Relaxed surfaces of Zn5Ga12O2N14 (Pm)

Miller indices refer to the conventional cell with roughly a = 24.1 Å, b = 3.2 Å, c = 5.2 Å, beta = 96.2°. A slab's termination, or an adsorbate's site, needn't be the most stable one. Unless it was free, the lattice is the bulk crystal's, which may come from another functional.

A (100) slab (24 Ga, 28 N, 4 O and 10 Zn atoms), relaxed in r2SCAN with the first 40 atoms held:
66
Lattice="5.2249 0 0 0 6.4306 0 0 0 36.0259" pbc="T T F"
Ga 2.343 0 12.522
N 4.308 0 12.509
Ga 2.343 3.215 12.522
N 4.308 3.215 12.509
N 1.696 1.608 13.393
Ga 4.996 1.608 13.364
N 1.696 4.823 13.393
Ga 4.996 4.823 13.364
Zn 2.367 1.608 15.233
O 4.403 1.608 15.183
Zn 2.367 4.823 15.233
O 4.403 4.823 15.183
Zn 4.979 0 16.242
Zn 4.979 3.215 16.242
O 1.791 0 16.29
O 1.791 3.215 16.29
Ga 2.384 0 18.107
N 4.309 0 18.086
Ga 2.384 3.215 18.107
N 4.309 3.215 18.086
N 1.696 1.608 18.958
Ga 4.956 1.608 18.957
N 1.696 4.823 18.958
Ga 4.956 4.823 18.957
Ga 2.349 1.608 20.811
N 4.311 1.608 20.804
Ga 2.349 4.823 20.811
N 4.311 4.823 20.804
N 1.697 0 21.713
Ga 4.955 0 21.698
N 1.697 3.215 21.713
Ga 4.955 3.215 21.698
N 4.308 0 23.529
N 4.308 3.215 23.529
Ga 2.345 0 23.56
Ga 2.345 3.215 23.56
Ga 4.953 1.608 24.431
Ga 4.953 4.823 24.431
N 1.697 1.608 24.48
N 1.697 4.823 24.48
N 4.33 0 7.094
N 4.33 3.215 7.094
Zn 2.462 0 7.237
Zn 2.462 3.215 7.237
N 1.671 1.608 7.937
Ga 4.969 1.608 7.862
N 1.671 4.823 7.937
Ga 4.969 4.823 7.862
Ga 2.339 1.608 9.772
N 4.305 1.608 9.772
Ga 2.339 4.823 9.772
N 4.305 4.823 9.772
Ga 4.956 0 10.647
Ga 4.956 3.215 10.647
N 1.695 0 10.675
N 1.695 3.215 10.675
Ga 2.413 1.608 26.326
N 4.305 1.608 26.26
Ga 2.409 4.823 26.291
N 4.302 4.823 26.267
Zn 5.098 0.005 26.923
Zn 5.098 3.21 26.923
N 1.795 0.023 27.259
N 1.795 3.193 27.259
Zn 2.285 3.671 28.99
Zn 2.285 5.975 28.99

A (410) slab (48 Ga, 56 N, 8 O and 20 Zn atoms), relaxed in r2SCAN with the first 62 atoms held:
132
Lattice="5.2249 0 0 2.6029 27.1354 0 0 0 24.4758" pbc="T T F"
Ga 4.953 14.684 10.047
N 1.697 14.727 10.07
N 1.697 11.528 10.174
Ga 4.955 11.515 10.167
N 1.696 8.34 10.284
Ga 4.956 8.34 10.284
O 1.791 5.229 10.435
Zn 4.979 5.187 10.412
N 1.696 1.916 10.478
Ga 4.996 1.89 10.464
N 4.299 25.902 10.608
Ga 7.563 25.876 10.594
Ga 2.402 22.688 10.704
N 4.289 22.741 10.733
Zn 1.936 19.518 10.823
Ga 2.411 16.345 10.941
N 4.298 16.289 10.911
N 4.308 13.127 11.035
Ga 2.345 13.155 11.05
Ga 2.349 9.972 11.162
N 4.311 9.966 11.159
O 4.403 3.492 11.326
Ga 2.384 6.828 11.296
N 4.309 6.81 11.286
Zn 2.367 3.537 11.35
Ga 2.343 0.387 11.481
N 4.308 0.376 11.474
Ga 4.942 24.349 11.598
N 6.912 24.309 11.576
N 7.01 21.11 11.68
Zn 5.076 21.413 11.843
Zn 5.086 16.095 12.632
N 1.796 16.401 12.797
N 1.697 13.203 12.901
Ga 4.953 13.16 12.878
N 1.697 10.004 13.006
Ga 4.955 9.991 12.999
N 1.696 6.816 13.115
Ga 4.956 6.816 13.115
Zn 4.979 3.663 13.244
N 1.696 0.392 13.309
Ga 4.996 0.366 13.295
O 1.791 3.705 13.266
Ga 2.338 24.352 13.425
N 4.299 24.378 13.439
Ga 2.402 21.164 13.535
N 4.289 21.218 13.564
N 4.298 14.765 13.743
Zn 1.936 17.994 13.655
Ga 2.411 14.821 13.773
Ga 2.345 11.631 13.881
N 4.308 11.603 13.866
Ga 2.349 8.448 13.994
N 4.311 8.442 13.99
Ga 2.384 5.305 14.127
N 4.309 5.286 14.117
Zn 2.367 2.013 14.181
O 4.403 1.968 14.157
Ga 4.946 25.999 14.312
N 6.911 25.987 14.306
Ga 4.942 22.825 14.429
N 6.912 22.785 14.408
N 7.085 19.542 7.081
Zn 5.311 19.102 7.15
N 1.672 16.27 7.323
N 1.679 13.048 7.4
N 1.679 9.849 7.501
Ga 5.088 16.186 7.451
Ga 5.106 13.021 7.603
N 1.712 3.427 7.658
O 1.769 6.735 7.66
Ga 5.106 9.844 7.732
N 4.313 24.268 7.748
N 1.681 0.278 7.803
Zn 5.128 6.701 7.834
Ga 5.169 3.403 7.928
Zn 7.157 21.115 7.932
Ga 5.113 0.261 8.032
N 4.265 17.812 7.96
Ga 2.38 17.908 8.001
Ga 2.305 14.673 8.141
Ga 2.542 24.234 8.107
Ga 2.31 11.474 8.243
N 4.265 14.63 8.156
N 4.27 11.464 8.282
O 4.378 5.011 8.445
Zn 2.352 5.057 8.399
Ga 2.35 8.337 8.404
N 4.272 8.31 8.429
Ga 2.313 1.887 8.568
N 4.271 1.884 8.616
Ga 4.918 25.846 8.63
N 6.882 25.832 8.714
N 6.975 22.683 8.845
Zn 5.028 22.983 8.956
Zn 5.096 17.629 9.792
N 1.811 17.935 9.948
N 7.027 19.576 14.53
Zn 5.086 19.879 14.684
Zn 5.039 14.526 15.52
N 1.761 14.83 15.632
N 1.667 11.681 15.761
Ga 4.929 11.663 15.847
N 1.657 8.496 15.872
Ga 4.921 8.493 15.912
N 1.658 5.318 15.978
Ga 4.924 5.32 16.029
Zn 4.961 2.141 16.194
O 1.764 2.19 16.15
N 4.263 26.026 16.167
Ga 7.565 25.987 16.186
Ga 2.298 22.835 16.341
N 4.258 22.873 16.323
Ga 2.496 10.112 16.436
Ga 2.552 13.277 16.369
Zn 1.935 16.397 16.548
Ga 2.373 19.602 16.478
N 4.258 19.694 16.516
Ga 2.501 6.939 16.561
Ga 2.555 3.798 16.666
N 4.289 10.095 16.668
N 4.323 13.241 16.726
Zn 2.514 0.501 16.76
N 4.295 6.94 16.783
O 4.381 0.457 16.928
N 4.324 3.775 16.933
Ga 5.095 24.492 16.864
Ga 5.08 21.32 17.026
N 6.895 24.465 17.082
N 6.889 21.239 17.157
Zn 5.303 18.404 17.327
N 1.854 17.969 17.399

A (310) slab (48 Ga, 56 N, 8 O and 20 Zn atoms), relaxed in r2SCAN with the first 51 atoms held:
132
Lattice="5.2249 0 0 2.6029 25.7675 0 0 0 26.4472" pbc="T T F"
N 4.309 0.032 10.981
Ga 2.339 0.075 10.998
N 1.697 12.943 10.992
Ga 4.955 12.929 10.986
Ga 2.411 17.815 11.225
N 4.298 17.756 11.201
N 7.01 22.632 11.436
N 1.696 9.786 11.451
Ga 4.956 9.785 11.451
Zn 5.076 22.951 11.564
N 4.308 14.627 11.671
Ga 2.345 14.655 11.683
O 1.791 6.71 11.943
Zn 4.979 6.666 11.925
Ga 2.349 11.504 12.145
N 4.311 11.498 12.142
N 1.696 3.422 12.349
Ga 4.996 3.395 12.338
Ga 2.384 8.395 12.623
N 4.309 8.375 12.615
N 1.697 0.306 12.825
Ga 4.96 0.278 12.814
Zn 5.086 17.752 12.933
Zn 2.367 5.129 13.038
O 4.403 5.081 13.019
N 7.021 18.074 13.063
Ga 2.402 22.89 13.274
N 4.289 22.946 13.296
Ga 2.343 2.013 13.514
N 4.308 2 13.509
N 1.697 14.906 13.518
Ga 4.953 14.861 13.5
Zn 7.161 19.751 13.74
N 1.697 11.739 13.973
Ga 4.955 11.725 13.968
Ga 4.942 24.639 13.98
N 6.912 24.596 13.962
Ga 2.411 16.611 14.206
N 4.298 16.552 14.183
N 1.696 8.582 14.432
Ga 4.956 8.582 14.432
N 7.01 21.428 14.417
Zn 5.076 21.747 14.546
N 4.308 13.423 14.653
Ga 2.345 13.452 14.665
O 1.791 5.506 14.924
Zn 4.979 5.462 14.907
Ga 2.349 10.301 15.126
N 4.311 10.294 15.123
N 1.696 2.218 15.331
Ga 4.996 2.191 15.32
N 7.097 20.566 7.035
Zn 5.323 20.137 7.157
N 4.297 25.445 7.167
Ga 7.738 25.478 7.545
N 6.906 17.339 7.649
Zn 7.182 22.235 7.681
Ga 5.098 17.269 7.794
Ga 2.455 1.085 8.113
N 4.282 1.28 8.056
N 1.686 14.156 8.08
N 4.276 18.945 8.103
Ga 2.39 19.044 8.129
Ga 5.113 14.155 8.289
N 7.007 23.902 8.394
N 1.683 10.98 8.519
Zn 5.045 24.187 8.462
Ga 2.32 15.848 8.641
Ga 5.11 11.003 8.749
N 4.278 15.809 8.679
O 1.772 7.9 9.019
Ga 2.315 12.677 9.079
N 4.274 12.673 9.119
Zn 5.13 7.889 9.194
N 1.712 4.6 9.367
Ga 2.353 9.576 9.582
N 4.275 9.554 9.61
Ga 5.162 4.61 9.65
N 1.686 1.516 9.841
Ga 4.955 1.506 9.822
Zn 2.356 6.308 9.921
Zn 5.099 18.967 9.945
O 4.383 6.276 9.983
N 7.041 19.286 10.06
N 4.302 24.141 10.263
Ga 7.621 24.093 10.271
Ga 2.333 3.229 10.501
N 4.283 3.204 10.542
N 1.707 16.116 10.56
Ga 4.981 16.07 10.571
Zn 7.163 20.966 10.73
Ga 2.414 7.185 15.535
N 4.323 7.168 15.577
N 4.3 24.84 15.801
Ga 7.559 24.832 15.777
Zn 2.408 3.919 15.961
O 4.412 3.874 15.984
Zn 5.04 16.507 15.976
N 1.763 16.818 16.055
Ga 2.399 21.586 16.303
N 4.278 21.689 16.322
Ga 2.353 0.788 16.45
N 4.315 0.782 16.472
N 1.67 13.703 16.529
Ga 4.932 13.697 16.617
Zn 1.943 18.471 16.804
N 6.907 23.328 16.921
N 1.663 10.549 16.986
Ga 4.928 10.554 17.029
Ga 2.554 15.355 16.957
Ga 4.942 23.389 16.982
N 4.325 15.363 17.316
Zn 5.294 20.529 17.331
N 1.677 7.398 17.395
Ga 2.501 12.217 17.372
Ga 4.946 7.413 17.475
N 7.081 20.134 17.465
N 4.294 12.229 17.604
Ga 2.513 9.065 17.821
O 1.786 4.308 17.914
Zn 4.992 4.278 18
N 4.306 9.099 18.052
Ga 2.572 5.964 18.246
N 1.683 1.027 18.312
Ga 4.984 1.028 18.348
N 4.338 5.977 18.537
Ga 2.463 23.893 18.595
Zn 2.524 2.692 18.713
N 4.277 23.654 18.759
O 4.393 2.688 18.906
Ga 5.079 25.276 19.159
N 6.891 25.357 19.401

A (210) slab (48 Ga, 56 N, 8 O and 20 Zn atoms), relaxed in r2SCAN with the first 48 atoms held:
132
Lattice="5.2249 0 0 2.6029 24.7442 0 0 0 26.2393" pbc="T T F"
Zn 4.979 9.03 10.922
O 1.791 9.076 10.934
Zn 7.161 22.239 11.147
Ga 2.384 10.831 11.406
N 4.309 10.811 11.401
Ga 4.953 17.356 11.497
N 6.922 17.403 11.51
N 7.01 23.985 11.617
Ga 4.996 5.833 11.726
N 1.696 5.861 11.733
Zn 5.076 24.318 11.706
N 4.298 19.117 11.971
Ga 2.411 19.178 11.988
Zn 2.367 7.639 12.212
O 4.403 7.59 12.199
N 1.697 14.314 12.343
Ga 4.955 14.299 12.34
N 1.697 2.825 12.581
Ga 4.96 2.797 12.574
Ga 2.345 16.097 12.823
N 4.308 16.067 12.815
Ga 2.343 4.603 13.06
N 4.308 4.59 13.056
N 1.696 11.235 13.18
Ga 4.956 11.235 13.18
N 4.289 24.521 13.426
Ga 7.626 24.463 13.41
Ga 2.349 13.024 13.661
N 4.311 13.018 13.659
Zn 5.086 19.321 13.691
N 7.021 19.657 13.782
Ga 2.339 1.54 13.9
N 4.309 1.496 13.888
O 1.791 8.241 14.039
Zn 4.979 8.195 14.026
Zn 7.161 21.404 14.252
Ga 2.384 9.995 14.511
N 4.309 9.975 14.505
Ga 4.953 16.52 14.602
N 6.922 16.567 14.615
N 7.01 23.15 14.722
N 1.696 5.025 14.838
Ga 4.996 4.997 14.831
Zn 5.076 23.482 14.811
Ga 2.411 18.343 15.093
N 4.298 18.281 15.076
Zn 2.367 6.803 15.317
O 4.403 6.754 15.303
N 1.698 1.519 7.037
N 1.672 12.909 7.027
Ga 5.087 13.035 7.272
Ga 5.14 1.598 7.412
N 4.284 14.694 7.487
N 7.089 21.408 7.487
N 4.284 3.214 7.739
Ga 2.471 14.454 7.66
Zn 5.314 21.006 7.662
Ga 2.457 3.028 7.816
O 1.772 9.898 7.888
Zn 7.182 23.14 7.937
Zn 5.127 9.928 8.073
Ga 2.367 11.611 8.253
N 4.29 11.629 8.294
N 4.408 0.135 8.445
Zn 2.445 0.421 8.469
N 6.901 18.276 8.475
N 1.715 6.663 8.634
Ga 5.086 18.229 8.629
N 4.271 19.935 8.746
Ga 2.384 20.033 8.757
Ga 5.165 6.712 8.914
Zn 2.36 8.424 8.978
O 4.387 8.407 9.044
Ga 4.957 15.159 9.22
N 1.687 15.18 9.261
Ga 4.959 3.648 9.465
N 1.69 3.655 9.483
N 4.284 16.904 9.709
Ga 2.331 16.97 9.685
Ga 2.334 5.437 9.926
N 4.285 5.423 9.968
N 1.701 12.075 10.085
Ga 4.965 12.088 10.115
Ga 5.021 0.546 10.285
N 1.702 0.583 10.263
Ga 2.347 13.854 10.577
N 4.31 13.866 10.562
Zn 5.091 20.168 10.575
N 7.035 20.496 10.654
Ga 2.345 2.348 10.797
N 4.315 2.325 10.801
N 1.698 13.474 15.432
Ga 4.954 13.499 15.428
Ga 4.955 1.948 15.661
N 1.696 1.958 15.685
Ga 2.359 15.247 15.894
N 4.32 15.258 15.95
Ga 2.351 3.74 16.122
N 4.313 3.737 16.145
N 1.675 10.4 16.273
Ga 4.95 10.389 16.308
Ga 7.623 23.531 16.575
N 4.277 23.637 16.581
N 4.303 12.175 16.728
Ga 2.353 12.167 16.771
Zn 5.044 18.44 16.863
N 6.995 18.76 16.906
N 4.303 0.591 16.977
Ga 2.337 0.659 17.031
O 1.775 7.42 17.197
Zn 4.973 7.402 17.261
Ga 2.555 9.111 17.326
Zn 7.169 20.492 17.446
N 4.33 9.165 17.602
N 1.691 15.721 17.748
Zn 5.291 22.602 17.72
N 1.677 4.199 17.942
Ga 4.955 15.755 17.876
N 7.078 22.225 17.898
Ga 4.979 4.207 17.977
Ga 2.561 17.406 17.975
Zn 2.515 5.896 18.164
O 4.385 5.921 18.342
Ga 5.082 12.857 18.34
N 4.332 17.48 18.35
N 1.672 12.632 18.492
Ga 5.081 1.354 18.571
Ga 2.488 14.273 18.748
N 1.671 1.134 18.763
Ga 2.471 2.793 18.965
N 4.291 14.374 19.029
N 4.283 2.905 19.194

A (110) slab (48 Ga, 56 N, 8 O and 20 Zn atoms), relaxed in r2SCAN with the first 52 atoms held:
132
Lattice="5.2249 0 0 2.6029 24.1093 0 0 0 26.4368" pbc="T T F"
Ga 2.339 3.939 10.889
N 4.309 3.893 10.882
Ga 4.955 15.962 10.884
N 6.922 15.977 10.886
Ga 2.345 17.807 11.133
N 4.308 17.777 11.128
N 1.696 7.516 11.37
Ga 4.996 7.487 11.366
Zn 2.367 9.341 11.615
O 4.403 9.29 11.609
Zn 5.086 21.117 11.578
N 7.021 21.461 11.624
Zn 7.161 23.254 11.865
N 4.407 0.936 12.107
N 1.696 13.032 12.112
Ga 4.956 13.031 12.112
Zn 2.473 1.277 12.152
Ga 2.349 14.868 12.359
N 4.311 14.861 12.358
N 1.697 4.615 12.602
Ga 4.96 4.585 12.598
Ga 2.343 6.439 12.847
N 4.308 6.426 12.845
Ga 4.953 18.456 12.842
N 6.922 18.505 12.849
Ga 2.411 20.326 13.094
N 4.298 20.263 13.085
Zn 4.979 10.126 13.343
O 1.791 10.173 13.35
Ga 2.384 11.974 13.592
N 4.309 11.953 13.589
Ga 5.024 1.641 13.824
N 1.686 1.701 13.832
Ga 2.339 3.51 14.075
N 4.309 3.465 14.069
N 1.697 15.548 14.073
Ga 4.955 15.533 14.071
N 4.308 17.348 14.315
Ga 2.345 17.379 14.319
N 1.696 7.087 14.556
Ga 4.996 7.059 14.553
Zn 2.367 8.912 14.802
O 4.403 8.861 14.795
Zn 5.086 20.688 14.764
N 7.021 21.032 14.811
Zn 7.161 22.825 15.052
N 4.407 0.508 15.293
Zn 2.473 0.849 15.339
N 1.696 12.603 15.299
Ga 4.956 12.602 15.299
Ga 2.349 14.439 15.546
N 4.311 14.432 15.545
O 1.769 11.018 6.987
Zn 5.116 11.142 7.148
N 4.308 12.831 7.223
N 1.695 2.609 7.274
Ga 2.536 12.592 7.48
Ga 5.136 2.736 7.631
N 4.282 4.383 7.74
Ga 2.455 4.207 7.843
N 6.89 16.405 7.757
Ga 5.071 16.537 7.958
N 4.277 18.21 7.967
N 1.711 7.903 8.178
Ga 2.461 18.025 8.176
Zn 2.385 9.674 8.268
O 4.402 9.714 8.36
N 7.088 21.955 8.354
Ga 5.162 8.018 8.461
Zn 5.304 21.596 8.586
Zn 7.183 23.736 8.555
N 4.405 1.416 8.842
Zn 2.442 1.709 8.84
N 1.68 13.448 8.949
Ga 4.95 13.467 8.899
Ga 2.341 15.271 9.144
N 4.295 15.273 9.174
N 1.687 5.05 9.413
Ga 4.956 5.039 9.394
Ga 2.334 6.871 9.627
Ga 4.945 18.902 9.626
N 4.286 6.865 9.671
N 6.912 18.988 9.661
N 4.286 20.715 9.845
Ga 2.407 20.832 9.835
O 1.797 10.586 10.143
Zn 5 10.57 10.175
Ga 2.385 12.369 10.438
N 4.309 12.383 10.411
N 1.7 2.108 10.596
Ga 5.019 2.063 10.614
Ga 4.954 4.147 15.769
N 1.696 4.159 15.79
Ga 2.348 5.984 15.999
N 4.311 5.986 16.021
Ga 4.961 18.057 16.024
N 6.929 18.082 16.019
Ga 2.408 19.91 16.3
N 4.314 19.873 16.325
O 1.787 9.743 16.535
Zn 4.988 9.688 16.566
Ga 2.379 11.529 16.802
N 4.3 11.503 16.773
Ga 5.021 1.131 17.083
N 1.675 1.234 17.074
N 4.302 2.972 17.248
Ga 2.336 3.045 17.293
N 1.685 15.131 17.254
Ga 4.95 15.137 17.288
Ga 2.342 16.935 17.519
N 4.302 16.936 17.509
N 1.674 6.676 17.745
Zn 2.5 8.398 17.744
Ga 4.974 6.69 17.781
O 4.379 8.443 17.909
Zn 5.059 20.279 18.079
N 7.022 20.562 18.07
Zn 2.693 0.361 18.338
Ga 5.082 12.41 18.261
N 1.672 12.191 18.448
Zn 7.191 22.35 18.364
Ga 2.474 13.869 18.475
N 4.48 0.018 18.573
Ga 5.079 3.934 18.731
N 4.288 14.024 18.709
N 1.668 3.74 18.949
Ga 2.467 5.412 18.939
Ga 5.076 17.786 19.076
N 4.28 5.552 19.151
N 6.9 17.604 19.175
Ga 2.529 19.248 19.285
N 4.311 19.381 19.644

A (010) slab (48 Ga, 56 N, 8 O and 20 Zn atoms), relaxed in r2SCAN with the first 66 atoms held:
132
Lattice="5.2249 0 0 2.6029 23.894 0 0 0 25.1935" pbc="T T F"
Zn 4.558 0.002 10.185
N 4.407 1.81 10.185
Zn 2.473 2.154 10.185
N 1.697 5.522 10.185
Ga 4.96 5.492 10.185
N 4.308 7.349 10.185
Ga 2.343 7.363 10.185
O 1.791 11.13 10.185
Zn 4.979 11.082 10.185
Ga 2.384 12.947 10.185
N 4.309 12.926 10.185
Ga 4.955 16.539 10.185
N 6.922 16.554 10.185
Ga 2.345 18.401 10.185
N 4.308 18.37 10.185
Zn 5.086 21.74 10.185
N 7.021 22.087 10.185
Ga 5.024 2.738 11.793
N 1.686 2.798 11.793
Ga 2.339 4.624 11.793
N 4.309 4.578 11.793
N 1.696 8.233 11.793
Ga 4.996 8.204 11.793
O 4.403 10.023 11.793
Zn 2.367 10.074 11.793
N 1.696 13.798 11.793
Ga 4.956 13.798 11.793
N 4.311 15.644 11.793
Ga 2.349 15.651 11.793
Ga 4.953 19.272 11.793
N 6.922 19.32 11.793
N 4.298 21.095 11.793
Ga 2.411 21.159 11.793
Zn 4.558 0.002 13.401
N 4.407 1.81 13.401
Zn 2.473 2.154 13.401
N 1.697 5.522 13.401
Ga 4.96 5.492 13.401
N 4.308 7.349 13.401
Ga 2.343 7.363 13.401
O 1.791 11.13 13.401
Zn 4.979 11.082 13.401
Ga 2.384 12.947 13.401
N 4.309 12.926 13.401
Ga 4.955 16.539 13.401
N 6.922 16.554 13.401
Ga 2.345 18.401 13.401
N 4.308 18.37 13.401
Zn 5.086 21.74 13.401
N 7.021 22.087 13.401
Ga 5.024 2.738 15.008
N 1.686 2.798 15.008
Ga 2.339 4.624 15.008
N 4.309 4.578 15.008
N 1.696 8.233 15.008
Ga 4.996 8.204 15.008
O 4.403 10.023 15.008
Zn 2.367 10.074 15.008
N 1.696 13.798 15.008
Ga 4.956 13.798 15.008
N 4.311 15.644 15.008
Ga 2.349 15.651 15.008
Ga 4.953 19.272 15.008
N 6.922 19.32 15.008
N 4.298 21.095 15.008
Ga 2.411 21.159 15.008
Zn 4.571 0.003 6.813
N 4.488 1.809 6.839
N 7.097 22.091 6.843
N 1.671 5.496 6.986
N 4.283 7.323 7.018
O 1.751 11.112 7.014
N 4.3 12.94 6.961
N 6.887 16.568 7.019
N 4.275 18.383 6.995
Zn 2.702 2.107 7.138
Zn 5.087 11.243 7.137
Zn 5.311 21.788 7.141
Ga 5.08 5.653 7.217
Ga 2.466 7.153 7.218
Ga 2.524 12.747 7.235
Ga 5.069 16.725 7.206
Ga 2.459 18.232 7.224
Ga 5.021 2.667 8.483
N 1.677 2.777 8.523
Ga 4.987 8.223 8.548
Zn 2.382 10.058 8.547
Ga 4.941 13.801 8.538
Ga 2.338 15.633 8.544
Ga 4.945 19.289 8.548
N 4.288 21.112 8.524
Ga 2.407 21.227 8.483
N 4.301 4.525 8.576
Ga 2.333 4.6 8.551
N 1.684 8.246 8.574
O 4.405 10.027 8.563
N 1.672 13.799 8.577
N 4.292 15.63 8.578
N 6.911 19.371 8.577
N 1.679 5.518 16.63
Ga 4.947 5.513 16.645
N 4.282 7.351 16.612
O 1.791 11.121 16.631
Zn 4.993 11.096 16.647
Ga 2.372 12.923 16.645
N 4.295 12.91 16.618
Ga 4.947 16.568 16.649
N 6.907 16.565 16.615
Ga 2.335 18.388 16.644
N 4.294 18.381 16.635
Zn 4.583 0.005 16.708
N 4.393 1.809 16.656
Zn 2.429 2.127 16.688
Ga 2.325 7.349 16.657
Zn 5.044 21.774 16.683
N 7.008 22.093 16.654
Ga 5.123 2.956 18.049
Ga 5.134 8.401 17.956
Ga 5.08 14.001 17.975
Ga 2.471 15.47 17.99
Ga 2.513 20.95 18.048
Ga 2.443 4.448 18.052
Zn 2.471 9.907 18.059
Ga 5.063 19.46 18.053
N 4.269 4.597 18.173
N 1.685 8.21 18.234
O 4.361 10.037 18.176
N 1.669 13.807 18.187
N 4.284 15.659 18.205
N 6.887 19.308 18.176
N 1.683 2.779 18.369
N 4.299 21.125 18.366
